Relaxed point defects in LiTaO2 (P63/mmc)

Each is one defect in a periodic cell, named by the atoms that it adds and removes. Nearby atoms may have rearranged, and its site needn't be the most stable one. Unless it was free, the lattice is the bulk crystal's, which may come from another functional.

One interstitial O atom (Li24O49Ta24, charge -1, atomic moments summing to 0.7 μB), loosely relaxed in r2SCAN:
97
Lattice="8.6721 5.0069 0 0 10.0137 0 0 0 10.4801" pbc="T T T"
Li 0.004 5.01 0.034
Li 5.769 5.007 0.036
Li 1.436 7.511 0.036
Li 4.339 7.518 0.034
Li 7.225 7.502 0.034
Li 7.221 12.507 0.036
O 2.893 11.678 0.579
O -0.001 3.337 1.304
O 5.78 3.338 1.304
O 7.174 5.835 1.331
O 1.423 5.886 1.331
O 4.354 5.886 1.333
O 2.887 8.344 1.303
O 5.808 8.306 1.329
O 7.274 10.843 1.331
O 8.64 13.311 1.333
O 1.1 0.637 1.372
O 2.885 3.732 1.372
O 4.681 10.651 1.377
Ta 2.893 11.68 2.393
Ta 1.451 4.223 2.664
Ta 4.329 4.219 2.663
Ta 7.198 4.156 2.666
Ta 8.628 6.644 2.663
Ta 2.888 6.708 2.665
Ta 5.78 6.676 2.674
Ta 1.399 9.157 2.664
Ta 4.38 9.159 2.663
Ta 7.253 9.161 2.665
Ta 5.821 11.654 2.665
Ta 8.671 11.684 2.675
O 1.429 0.827 3.93
O 2.887 3.353 3.931
O 4.349 10.839 3.929
O 0.016 3.327 3.99
O 5.763 3.329 3.993
O 7.205 5.832 4.017
O 1.441 5.862 4.017
O 4.336 5.862 4.014
O 5.796 8.333 4.018
O 2.889 8.363 3.992
O 7.244 10.839 4.018
O 8.653 13.34 4.016
Li 1.473 2.486 5.163
Li 4.306 2.487 5.164
Li 2.888 5.032 5.235
Li 8.649 4.995 5.236
Li 2.889 10.047 5.163
Li 5.804 10 5.236
Li 0.005 5.004 5.253
Li 5.774 5.004 5.253
Li 1.444 7.516 5.253
Li 4.336 7.517 5.252
Li 7.231 7.506 5.252
Li 7.221 12.512 5.254
O 2.891 1.669 6.397
O 1.434 4.2 6.486
O 4.347 4.2 6.488
O 0.001 6.675 6.526
O 2.891 6.682 6.52
O 5.783 6.675 6.525
O 8.642 6.672 6.488
O 1.427 9.155 6.489
O 4.355 9.155 6.486
O 7.233 9.175 6.519
O 5.811 11.678 6.488
O 7.222 14.182 6.519
Ta 1.436 0.831 7.765
Ta 0.001 3.339 7.836
Ta 2.887 3.348 7.765
Ta 5.78 3.339 7.837
Ta 2.891 8.347 7.836
Ta 4.341 10.842 7.764
Ta 1.442 5.845 7.857
Ta 4.338 5.848 7.857
Ta 7.219 5.838 7.857
Ta 5.783 8.341 7.856
Ta 7.233 10.846 7.857
Ta 8.666 13.347 7.857
O 2.891 1.67 8.884
O 0.02 1.666 9.162
O 1.459 4.156 9.163
O 4.324 4.156 9.162
O 0.001 6.674 9.212
O 2.892 6.681 9.198
O 5.783 6.676 9.211
O 1.453 9.197 9.163
O 4.329 9.198 9.163
O 7.232 9.175 9.199
O 5.762 11.679 9.162
O 7.223 14.182 9.199
Li 2.866 9.953 10.447
Li 4.384 12.538 10.443
Li 1.396 2.533 10.451
Li 2.891 5.042 10.469
Li 8.633 4.99 10.472
Li 5.808 9.993 10.468

One interstitial O atom (Li24O49Ta24, charge -3, atomic moments summing to 0.8 μB), loosely relaxed in r2SCAN:
97
Lattice="8.6721 5.0069 0 0 10.0137 0 0 0 10.4801" pbc="T T T"
Li 0.04 5.078 0.045
Li 4.422 7.514 0.046
Li 2.969 4.961 0.062
Li 5.788 10.112 0.076
Li 4.386 12.54 0.074
Li 5.881 5.047 0.165
Li 8.623 4.993 0.158
Li 7.33 12.587 0.196
O 0.375 7.987 1.04
O 1.61 0.933 1.138
O 7.073 6.303 1.057
O 2.899 3.333 1.276
O 5.745 3.329 1.263
O 0.018 3.425 1.253
O 1.544 5.743 1.261
O 4.344 5.832 1.282
O 2.993 8.313 1.262
O 5.742 8.459 1.278
O 7.231 10.846 1.252
O 4.334 10.873 1.261
O 8.484 14.904 2.063
Ta 8.61 6.762 2.513
Ta 1.498 9.085 2.503
Ta 2.861 1.653 2.598
Ta 1.453 4.187 2.626
Ta 2.928 6.642 2.629
Ta 0.024 6.692 2.572
Ta 5.805 6.683 2.591
Ta 4.359 9.2 2.631
Ta 7.213 9.232 2.63
Ta 4.322 4.127 2.687
Ta 5.716 11.731 2.71
Ta 6.972 13.998 2.954
O 1.406 0.815 3.876
O 2.914 8.326 3.948
O 2.806 3.304 3.996
O 1.463 5.836 3.984
O 4.32 5.853 4.014
O 7.238 5.95 4.001
O 0.101 8.308 3.997
O 5.778 8.355 3.982
O 8.67 8.375 3.958
O 4.248 10.8 4.019
O 7.223 10.837 4.029
O 5.507 3.201 4.279
Li 0.019 0.012 5.148
Li 1.393 2.493 5.169
Li 2.879 4.998 5.206
Li 5.696 4.984 5.24
Li 1.43 7.496 5.181
Li 4.345 7.492 5.185
Li 7.21 7.506 5.184
Li 2.849 9.975 5.168
Li 5.767 10.012 5.203
Li 8.655 10.036 5.181
Li 4.189 2.42 5.254
Li 7.158 12.436 5.258
O 0.002 1.667 6.509
O 2.882 1.665 6.516
O 1.449 4.17 6.511
O 2.894 6.67 6.511
O 5.779 6.673 6.521
O 1.446 9.181 6.508
O 4.337 9.181 6.51
O 7.226 9.182 6.516
O 8.67 11.68 6.523
O 7.225 14.183 6.536
O 4.324 4.181 6.556
O 5.783 11.668 6.553
Ta 1.443 0.836 7.844
Ta 0.002 3.336 7.839
Ta 1.446 5.837 7.84
Ta 2.892 8.344 7.837
Ta 5.776 8.345 7.84
Ta 2.89 3.337 7.855
Ta 5.781 3.337 7.876
Ta 4.336 5.845 7.858
Ta 7.227 5.845 7.859
Ta 0.003 8.343 7.86
Ta 7.227 10.849 7.859
Ta 4.336 10.85 7.853
O 0.012 1.681 9.162
O 1.446 4.169 9.176
O 4.33 4.173 9.194
O 0.014 6.647 9.155
O 2.904 6.671 9.176
O 5.765 6.699 9.157
O 1.469 9.182 9.156
O 4.334 9.179 9.174
O 7.229 9.185 9.174
O 2.895 11.684 9.167
O 5.777 11.674 9.189
O 7.239 14.192 9.206
Li 1.629 7.403 10.419
Li 7.216 7.703 10.435
Li 1.487 2.51 10.478
Li 2.919 10.052 10.477

Li in place of one Ta atom (Li25O48Ta23, charge +2), relaxed in r2SCAN:
96
Lattice="8.6721 5.0069 0 0 10.0137 0 0 0 10.4801" pbc="T T T"
Li 0.005 0.066 0.032
Li 1.391 2.47 0.031
Li 7.285 7.477 0.029
O 2.786 3.278 1.338
O 5.742 3.33 1.305
O 0.004 3.414 1.338
O 4.31 5.815 1.306
O 7.164 5.801 1.339
O 1.431 5.88 1.305
O 2.931 8.337 1.304
O 5.886 8.284 1.333
O 0 8.466 1.337
O 1.518 10.807 1.336
O 4.363 10.816 1.304
O 7.236 10.884 1.305
Ta 4.265 4.131 2.618
Ta 7.123 4.185 2.617
Ta 1.382 4.257 2.617
Ta 5.743 6.579 2.617
Ta 2.892 6.679 2.618
Li 8.665 6.679 2.635
Ta 0 6.76 2.618
Ta 4.413 9.134 2.617
Ta 1.554 9.191 2.618
Ta 7.293 9.261 2.617
Ta 2.935 11.583 2.617
Ta 5.78 11.682 2.618
O 2.786 3.277 3.897
O 5.742 3.33 3.93
O 0.004 3.412 3.896
O 4.311 5.816 3.929
O 7.165 5.802 3.895
O 1.432 5.88 3.931
O 2.931 8.337 3.932
O 5.888 8.283 3.901
O 0 8.466 3.897
O 1.518 10.807 3.9
O 4.363 10.816 3.931
O 7.236 10.883 3.929
Li 0 0.061 5.207
Li 1.39 2.467 5.204
Li 7.281 7.478 5.21
Li 0.003 4.991 5.288
Li 2.875 4.998 5.301
Li 5.795 5.013 5.289
Li 1.448 7.527 5.3
Li 4.356 7.501 5.299
Li 2.878 10.021 5.286
Li 5.8 10.001 5.299
Li 4.321 12.506 5.3
Li 7.226 12.534 5.301
O 0.002 1.668 6.512
O 1.445 4.174 6.516
O 4.332 4.168 6.51
O 7.227 4.172 6.516
O 0.002 6.682 6.511
O 2.894 6.675 6.514
O 5.783 6.672 6.517
O 1.451 9.179 6.517
O 4.346 9.174 6.511
O 7.232 9.18 6.517
O 2.894 11.679 6.517
O 5.784 11.681 6.514
Ta 0.002 3.337 7.858
Ta 2.885 3.334 7.857
Ta 5.781 3.338 7.857
Ta 1.444 5.841 7.857
Ta 4.336 5.838 7.858
Ta 7.229 5.84 7.858
Ta 2.895 8.346 7.858
Ta 5.789 8.341 7.859
Ta 0 8.351 7.858
Ta 1.446 10.848 7.858
Ta 4.337 10.844 7.858
Ta 7.23 10.849 7.858
O 0.003 1.668 9.203
O 1.446 4.174 9.198
O 4.332 4.167 9.204
O 7.226 4.171 9.198
O 0.002 6.682 9.204
O 2.893 6.675 9.201
O 5.784 6.671 9.199
O 1.451 9.179 9.199
O 4.345 9.175 9.205
O 7.232 9.18 9.199
O 2.894 11.679 9.198
O 5.783 11.682 9.201
Li 0.003 4.991 10.428
Li 2.878 5.001 10.413
Li 5.798 5.013 10.427
Li 1.448 7.528 10.414
Li 4.36 7.5 10.419
Li 2.882 10.019 10.428
Li 5.802 9.998 10.418
Li 4.323 12.505 10.414
Li 7.227 12.533 10.414

Li in place of one Ta atom (Li25O48Ta23, charge -2), loosely relaxed in r2SCAN:
96
Lattice="8.6721 5.0069 0 0 10.0137 0 0 0 10.4801" pbc="T T T"
Li 4.318 2.499 0.021
Li 2.881 4.994 0.019
Li 5.801 5.021 0.036
Li 1.442 7.529 0.022
Li 4.353 7.503 0.019
Li 2.874 10.023 0.036
Li 5.797 10.003 0.021
Li 8.669 9.991 0.036
Li 7.233 12.532 0.019
Li 1.382 2.471 0.131
Li 8.667 5.08 0.131
Li 7.292 7.472 0.133
O 2.886 3.339 1.261
O 4.318 5.833 1.262
O 7.158 5.806 1.28
O 1.449 5.855 1.273
O 2.901 8.334 1.27
O 5.789 8.339 1.267
O 8.668 8.423 1.282
O 1.512 10.809 1.285
O 4.349 10.847 1.271
O 7.226 10.868 1.263
O 5.769 13.341 1.273
O 8.668 13.357 1.262
Ta 2.858 1.652 2.615
Ta 1.415 4.164 2.615
Ta 4.322 4.167 2.615
Ta 7.216 4.205 2.614
Ta 0.003 6.694 2.615
Ta 2.892 6.671 2.615
Ta 5.799 6.652 2.615
Li 8.665 6.679 2.574
Ta 1.444 9.215 2.615
Ta 4.358 9.171 2.615
Ta 7.253 9.172 2.615
Ta 5.783 11.679 2.615
O 8.668 8.425 3.95
O 1.513 10.808 3.946
O 2.885 3.338 3.968
O 4.318 5.833 3.968
O 7.157 5.805 3.951
O 1.45 5.855 3.956
O 2.902 8.334 3.959
O 5.79 8.338 3.963
O 4.349 10.846 3.958
O 7.226 10.868 3.967
O 5.769 13.34 3.956
O 8.668 13.358 3.967
Li 1.363 2.461 5.073
Li 8.667 5.101 5.072
Li 7.311 7.461 5.071
Li 4.315 2.497 5.21
Li 2.878 4.991 5.212
Li 5.8 5.021 5.195
Li 1.441 7.533 5.209
Li 4.358 7.501 5.212
Li 2.875 10.022 5.195
Li 5.801 10 5.21
Li 8.669 9.992 5.196
Li 7.234 12.537 5.211
O 0.002 1.669 6.513
O 1.445 4.178 6.525
O 4.333 4.169 6.52
O 7.221 4.169 6.525
O 0.001 6.681 6.521
O 2.891 6.677 6.524
O 5.777 6.673 6.525
O 1.453 9.177 6.523
O 4.341 9.176 6.519
O 7.227 9.186 6.523
O 2.897 11.677 6.525
O 5.781 11.682 6.523
Ta 2.885 3.333 7.854
Ta 5.777 3.341 7.856
Ta 1.441 5.843 7.856
Ta 4.336 5.836 7.856
Ta 7.227 5.842 7.853
Ta 5.79 8.344 7.854
Ta 8.667 8.346 7.853
Ta 0.002 8.357 7.854
Ta 2.891 8.351 7.856
Ta 1.443 10.846 7.853
Ta 4.334 10.843 7.856
Ta 7.229 10.846 7.856
O 0.002 1.669 9.19
O 1.444 4.174 9.185
O 4.333 4.169 9.192
O 7.225 4.172 9.186
O 0.001 6.681 9.191
O 2.892 6.677 9.19
O 5.78 6.674 9.186
O 1.45 9.179 9.188
O 4.342 9.176 9.193
O 7.228 9.182 9.188
O 2.893 11.679 9.186
O 5.782 11.682 9.19

Li in place of one Ta atom (Li25O48Ta23, charge -4), loosely relaxed in r2SCAN:
96
Lattice="8.6721 5.0069 0 0 10.0137 0 0 0 10.4801" pbc="T T T"
Li 4.319 2.497 0.06
Li 2.876 4.998 0.06
Li 5.802 5.023 0.075
Li 1.442 7.529 0.06
Li 4.351 7.505 0.06
Li 2.868 10.026 0.076
Li 5.793 10.003 0.06
Li 8.669 9.988 0.075
Li 7.228 12.534 0.06
Li 0.001 0.087 0.176
Li 1.371 2.46 0.176
Li 7.301 7.468 0.173
O 2.912 3.352 1.25
O 4.321 5.838 1.249
O 7.176 5.813 1.23
O 1.446 5.858 1.246
O 2.902 8.335 1.244
O 5.758 8.359 1.248
O 8.671 8.403 1.23
O 1.497 10.818 1.228
O 4.35 10.842 1.245
O 7.222 10.863 1.248
O 5.768 13.343 1.246
O 8.671 13.326 1.249
Li 0.005 1.668 2.378
Ta 2.841 1.677 2.619
Ta 1.427 4.125 2.619
Ta 4.341 4.173 2.618
Ta 7.259 4.213 2.619
Ta 0.002 6.672 2.618
Ta 2.89 6.679 2.618
Ta 5.836 6.689 2.619
Ta 7.244 9.125 2.619
Ta 1.413 9.218 2.619
Ta 4.333 9.179 2.618
Ta 5.779 11.684 2.618
O 2.909 3.35 3.984
O 4.315 5.836 3.985
O 7.147 5.797 4.012
O 1.448 5.863 3.987
O 2.907 8.331 3.989
O 5.76 8.357 3.986
O 8.671 8.437 4.012
O 1.527 10.8 4.013
O 4.356 10.84 3.988
O 7.221 10.87 3.985
O 5.764 13.339 3.988
O 8.671 13.33 3.984
Li 0.001 0.131 5.001
Li 1.332 2.437 5
Li 7.339 7.446 5.004
Li 4.312 2.49 5.176
Li 2.867 4.995 5.176
Li 5.79 5.014 5.167
Li 1.444 7.538 5.177
Li 4.359 7.498 5.177
Li 2.882 10.018 5.167
Li 5.804 10 5.177
Li 8.67 10.003 5.167
Li 7.226 12.543 5.176
O 0.001 1.668 6.526
O 1.45 4.186 6.535
O 4.333 4.17 6.53
O 0.001 6.679 6.53
O 2.891 6.675 6.532
O 5.77 6.672 6.536
O 1.454 9.171 6.537
O 4.339 9.178 6.53
O 7.225 9.191 6.537
O 2.904 11.679 6.536
O 5.782 11.683 6.532
O 7.218 14.176 6.535
Ta 1.447 0.837 7.852
Ta 0.004 3.339 7.852
Ta 2.882 3.334 7.856
Ta 5.777 3.338 7.859
Ta 1.443 5.846 7.859
Ta 4.333 5.839 7.859
Ta 7.225 5.837 7.852
Ta 2.892 8.343 7.86
Ta 5.784 8.343 7.856
Ta 4.338 10.848 7.86
Ta 7.226 10.854 7.859
Ta 8.67 13.357 7.856
O 0 1.669 9.176
O 1.448 4.178 9.183
O 4.332 4.169 9.189
O 0.001 6.681 9.189
O 2.892 6.675 9.191
O 5.779 6.673 9.182
O 1.449 9.177 9.182
O 4.341 9.177 9.189
O 7.228 9.184 9.181
O 2.897 11.681 9.183
O 5.782 11.683 9.191
O 7.224 14.182 9.183

Li in place of one Ta atom (Li25O48Ta23, charge +1, atomic moments summing to 0.7 μB), loosely relaxed in r2SCAN:
96
Lattice="8.6721 5.0069 0 0 10.0137 0 0 0 10.4801" pbc="T T T"
Li 0.005 0.064 0.051
Li 1.393 2.47 0.051
Li 7.286 7.477 0.056
O 2.806 3.28 1.327
O 5.744 3.326 1.301
O 0.033 3.414 1.321
O 4.318 5.823 1.292
O 7.178 5.775 1.322
O 1.436 5.88 1.301
O 2.917 8.336 1.297
O 5.826 8.319 1.29
O 0.008 8.446 1.327
O 1.521 10.804 1.326
O 4.357 10.828 1.297
O 7.234 10.872 1.292
Ta 4.278 4.143 2.618
Ta 7.124 4.193 2.617
Ta 1.375 4.253 2.617
Ta 5.779 6.641 2.618
Ta 2.906 6.675 2.618
Li 8.609 6.71 2.632
Ta 4.389 9.148 2.618
Ta 1.54 9.19 2.617
Ta 7.257 9.199 2.618
Ta 2.929 11.595 2.617
Ta 5.79 11.669 2.618
Ta 8.669 11.748 2.618
O 2.807 3.28 3.908
O 5.744 3.326 3.934
O 0.033 3.413 3.915
O 4.319 5.823 3.943
O 7.179 5.776 3.914
O 1.437 5.88 3.935
O 2.917 8.336 3.938
O 5.826 8.319 3.945
O 0.008 8.446 3.908
O 1.521 10.805 3.909
O 4.357 10.828 3.938
O 7.234 10.872 3.943
Li 0.001 0.06 5.188
Li 1.392 2.467 5.185
Li 7.282 7.478 5.183
Li 0.001 4.988 5.264
Li 2.882 4.999 5.279
Li 5.796 5.015 5.264
Li 1.446 7.526 5.28
Li 4.358 7.5 5.278
Li 2.879 10.021 5.269
Li 5.802 10 5.278
Li 4.323 12.508 5.28
Li 7.229 12.528 5.278
O 0.003 1.668 6.513
O 1.449 4.175 6.519
O 4.334 4.167 6.512
O 0.004 6.681 6.513
O 2.895 6.675 6.516
O 5.785 6.671 6.52
O 1.45 9.179 6.518
O 4.344 9.175 6.516
O 7.233 9.179 6.52
O 2.894 11.679 6.518
O 5.785 11.681 6.516
O 7.227 14.182 6.518
Ta 1.445 0.835 7.858
Ta 0.004 3.337 7.858
Ta 2.886 3.333 7.858
Ta 5.78 3.339 7.857
Ta 1.444 5.843 7.858
Ta 4.338 5.838 7.858
Ta 7.229 5.838 7.858
Ta 2.893 8.344 7.858
Ta 5.789 8.34 7.858
Ta 0.001 8.35 7.858
Ta 4.338 10.846 7.858
Ta 7.231 10.848 7.858
O 0.003 1.668 9.203
O 1.449 4.175 9.197
O 4.334 4.167 9.202
O 0.004 6.681 9.203
O 2.894 6.675 9.199
O 5.785 6.671 9.196
O 1.45 9.179 9.198
O 4.344 9.175 9.2
O 7.234 9.179 9.196
O 2.894 11.679 9.198
O 5.784 11.681 9.2
O 7.226 14.182 9.197
Li 2.884 5.001 10.436
Li 1.446 7.527 10.435
Li 4.361 7.499 10.439
Li 2.882 10.019 10.446
Li 5.804 9.998 10.439
Li 4.325 12.508 10.434
Li 7.23 12.528 10.437
Li 0.001 4.989 10.452
Li 5.799 5.015 10.451

Li in place of one Ta atom (Li25O48Ta23, charge -1, atomic moments summing to 0.7 μB), loosely relaxed in r2SCAN:
96
Lattice="8.6721 5.0069 0 0 10.0137 0 0 0 10.4801" pbc="T T T"
Li 2.882 4.994 0
Li 5.8 5.02 0.012
Li 2.873 10.024 0.009
Li 8.669 9.992 0.011
Li 7.234 12.532 0
Li 0.001 0.074 0.1
Li 1.383 2.466 0.1
Li 7.292 7.472 0.1
O 2.868 3.323 1.279
O 5.764 3.332 1.281
O 4.321 5.834 1.277
O 7.163 5.805 1.291
O 1.441 5.859 1.281
O 2.904 8.34 1.279
O 5.804 8.332 1.278
O 0.001 8.373 1.279
O 8.671 8.419 1.291
O 1.517 10.807 1.278
O 4.347 10.839 1.28
O 7.226 10.865 1.276
Ta 1.407 4.182 2.615
Ta 4.309 4.158 2.615
Ta 7.2 4.2 2.615
Ta 5.786 6.645 2.615
Ta 2.891 6.679 2.614
Li 8.643 6.692 2.586
Ta 1.47 9.208 2.615
Ta 4.361 9.164 2.614
Ta 7.257 9.191 2.615
Ta 2.878 11.648 2.615
Ta 5.78 11.682 2.614
Ta 8.67 11.713 2.615
O 2.867 3.323 3.95
O 5.764 3.332 3.948
O 7.162 5.804 3.938
O 1.442 5.859 3.948
O 0.001 8.373 3.95
O 8.671 8.42 3.938
O 4.347 10.839 3.949
O 4.321 5.834 3.952
O 2.904 8.34 3.95
O 5.804 8.332 3.951
O 1.519 10.805 3.952
O 7.226 10.865 3.953
Li 0.001 0.083 5.118
Li 1.375 2.461 5.118
Li 7.3 7.468 5.117
Li 4.316 2.497 5.231
Li 2.879 4.992 5.229
Li 5.799 5.02 5.218
Li 1.442 7.531 5.231
Li 4.358 7.503 5.231
Li 2.875 10.023 5.22
Li 5.8 9.999 5.231
Li 8.669 9.993 5.218
Li 7.234 12.535 5.229
O 0.001 1.669 6.514
O 1.446 4.176 6.521
O 4.334 4.17 6.515
O 7.224 4.17 6.521
O 0.001 6.679 6.516
O 2.892 6.676 6.516
O 5.779 6.673 6.521
O 1.45 9.177 6.522
O 4.34 9.177 6.516
O 7.228 9.184 6.521
O 2.895 11.68 6.522
O 5.782 11.682 6.516
Ta 1.443 0.835 7.854
Ta 0 3.338 7.853
Ta 2.887 3.336 7.854
Ta 5.778 3.338 7.855
Ta 1.445 5.843 7.855
Ta 4.334 5.839 7.855
Ta 7.227 5.841 7.853
Ta 0 8.35 7.854
Ta 2.89 8.344 7.855
Ta 5.785 8.343 7.854
Ta 4.337 10.849 7.855
Ta 7.227 10.85 7.855
O 0.001 1.669 9.192
O 1.446 4.175 9.188
O 4.334 4.17 9.194
O 7.225 4.171 9.188
O 0.001 6.679 9.194
O 2.892 6.676 9.194
O 5.78 6.673 9.188
O 1.449 9.178 9.188
O 4.34 9.177 9.193
O 7.229 9.182 9.188
O 2.894 11.681 9.187
O 5.782 11.682 9.194
Li 4.318 2.497 10.479
Li 1.442 7.529 10.479
Li 4.355 7.504 10.479
Li 5.797 10 10.478

Li in place of one Ta atom (Li25O48Ta23, charge -3, atomic moments summing to 0.7 μB), loosely relaxed in r2SCAN:
96
Lattice="8.6721 5.0069 0 0 10.0137 0 0 0 10.4801" pbc="T T T"
Li 4.32 2.498 0.039
Li 2.879 4.995 0.038
Li 1.443 7.528 0.039
Li 4.352 7.504 0.038
Li 5.795 10.003 0.038
Li 7.231 12.533 0.038
Li 5.801 5.021 0.054
Li 2.871 10.024 0.052
Li 8.669 9.99 0.054
Li 1.37 2.462 0.164
Li 8.67 5.094 0.164
Li 7.302 7.467 0.163
O 2.901 3.345 1.251
O 4.318 5.836 1.253
O 7.16 5.807 1.255
O 1.448 5.857 1.257
O 2.903 8.335 1.253
O 5.772 8.35 1.254
O 8.668 8.42 1.255
O 1.511 10.81 1.255
O 4.35 10.844 1.253
O 7.223 10.867 1.252
O 5.769 13.341 1.257
O 8.671 13.34 1.252
Li 0.001 1.668 2.584
Ta 2.855 1.667 2.614
Ta 1.428 4.142 2.615
Ta 4.332 4.171 2.615
Ta 7.244 4.202 2.615
Ta 0.001 6.68 2.615
Ta 2.89 6.68 2.614
Ta 5.812 6.673 2.615
Ta 1.431 9.211 2.614
Ta 4.339 9.179 2.614
Ta 7.245 9.154 2.615
Ta 5.778 11.679 2.614
O 2.901 3.345 3.977
O 4.317 5.836 3.976
O 7.158 5.805 3.975
O 1.449 5.857 3.972
O 2.903 8.334 3.976
O 5.772 8.35 3.975
O 8.668 8.423 3.975
O 1.513 10.808 3.974
O 4.35 10.844 3.976
O 7.223 10.867 3.977
O 5.769 13.34 3.972
O 8.671 13.34 3.977
Li 1.361 2.457 5.054
Li 8.67 5.103 5.053
Li 7.31 7.462 5.054
Li 4.318 2.497 5.191
Li 2.877 4.993 5.192
Li 5.799 5.02 5.176
Li 1.443 7.531 5.191
Li 4.355 7.503 5.192
Li 2.873 10.023 5.177
Li 5.798 10.001 5.192
Li 8.669 9.991 5.176
Li 7.231 12.536 5.191
O 0.001 1.668 6.523
O 1.447 4.179 6.529
O 4.335 4.171 6.524
O 7.223 4.169 6.528
O 0.001 6.678 6.522
O 2.891 6.675 6.524
O 5.776 6.673 6.527
O 1.449 9.175 6.53
O 4.339 9.179 6.524
O 7.226 9.186 6.529
O 2.897 11.681 6.528
O 5.782 11.683 6.524
Ta 1.449 0.836 7.853
Ta 2.885 3.334 7.854
Ta 5.78 3.337 7.855
Ta 1.443 5.846 7.855
Ta 4.334 5.843 7.855
Ta 7.223 5.843 7.853
Ta 2.892 8.344 7.855
Ta 5.783 8.341 7.854
Ta 8.671 8.345 7.853
Ta 4.335 10.849 7.855
Ta 7.227 10.854 7.854
Ta 8.669 13.352 7.854
O 0.001 1.668 9.184
O 1.446 4.177 9.18
O 4.335 4.171 9.185
O 7.225 4.17 9.181
O 0.001 6.677 9.188
O 2.891 6.675 9.186
O 5.778 6.674 9.182
O 1.448 9.176 9.18
O 4.339 9.178 9.186
O 7.227 9.184 9.18
O 2.896 11.681 9.182
O 5.782 11.682 9.186

Li in place of one O atom (Li25O47Ta24, charge -1, atomic moments summing to 1.4 μB), relaxed in r2SCAN:
96
Lattice="8.6721 5.0069 0 0 10.0137 0 0 0 10.4801" pbc="T T T"
O 0.001 3.343 1.28
O 2.897 3.34 1.293
O 1.447 5.836 1.292
O 4.341 5.845 1.293
O 7.223 5.839 1.279
O 0.001 8.339 1.293
O 2.888 8.346 1.293
O 5.778 8.347 1.293
O 1.452 10.845 1.281
O 7.227 10.844 1.293
O 4.334 10.851 1.293
O 5.788 13.354 1.293
Ta 0.002 1.668 2.589
Ta 2.893 1.671 2.622
Ta 1.451 4.168 2.622
Ta 4.346 4.176 2.619
Ta 0.004 6.667 2.619
Ta 2.893 6.674 2.619
Ta 5.786 6.679 2.622
Ta 1.445 9.178 2.622
Ta 4.333 9.183 2.619
Ta 7.227 9.176 2.622
Ta 5.785 11.682 2.619
Ta 7.234 14.186 2.622
O 1.412 0.855 3.973
O 0.001 3.298 3.972
O 2.915 3.35 3.95
O 1.45 5.837 3.956
O 4.34 5.845 3.956
O 7.263 5.862 3.973
O 0.001 8.318 3.95
O 2.888 8.343 3.955
O 5.76 8.357 3.951
O 7.226 10.844 3.956
O 4.337 10.853 3.956
O 5.788 13.351 3.956
Li 0.003 4.982 5.277
Li 5.804 5.016 5.276
Li 2.941 5.071 5.278
Li 8.662 6.68 5.286
Li 1.48 7.431 5.28
Li 4.254 7.519 5.281
Li 2.866 10.029 5.284
Li 5.732 10.082 5.281
Li 7.196 12.443 5.279
Li 4.422 12.527 5.28
Li 1.855 2.733 5.372
Li 6.809 7.752 5.383
Li 0.007 9.541 5.375
O 1.485 4.237 6.499
O 4.331 4.17 6.525
O -0.001 6.681 6.525
O 2.89 6.676 6.526
O 5.702 6.68 6.501
O 1.481 9.111 6.499
O 4.339 9.177 6.526
O 7.184 9.245 6.501
O 2.967 11.685 6.499
O 5.78 11.682 6.526
O 7.19 14.118 6.5
Ta 1.441 0.837 7.801
Ta 7.225 5.843 7.808
Ta 8.67 8.343 7.807
Ta 2.885 3.335 7.878
Ta 1.447 5.843 7.877
Ta 4.333 5.843 7.878
Ta 2.889 8.343 7.879
Ta 5.783 8.343 7.881
Ta 7.224 10.849 7.878
Ta 4.336 10.85 7.879
Ta 5.78 13.348 7.877
Ta 8.671 13.355 7.879
O -0.001 1.668 9.159
O 2.912 1.697 9.221
O 1.479 4.178 9.222
O 4.346 4.178 9.224
O 0 6.662 9.224
O 2.89 6.675 9.227
O 5.758 6.703 9.225
O 1.432 9.146 9.221
O 4.324 9.186 9.225
O 7.191 9.186 9.224
O 5.781 11.683 9.227
O 7.238 14.153 9.223
Li 1.443 2.506 10.41
Li 0 4.97 10.425
Li 5.814 5.025 10.424
Li 8.667 5.007 10.411
Li 7.231 7.506 10.411
Li 2.857 10.032 10.426
Li 4.332 2.51 10.456
Li 2.894 5.002 10.457
Li 1.437 7.511 10.457
Li 4.338 7.515 10.461
Li 5.778 10.009 10.461
Li 7.232 12.518 10.458
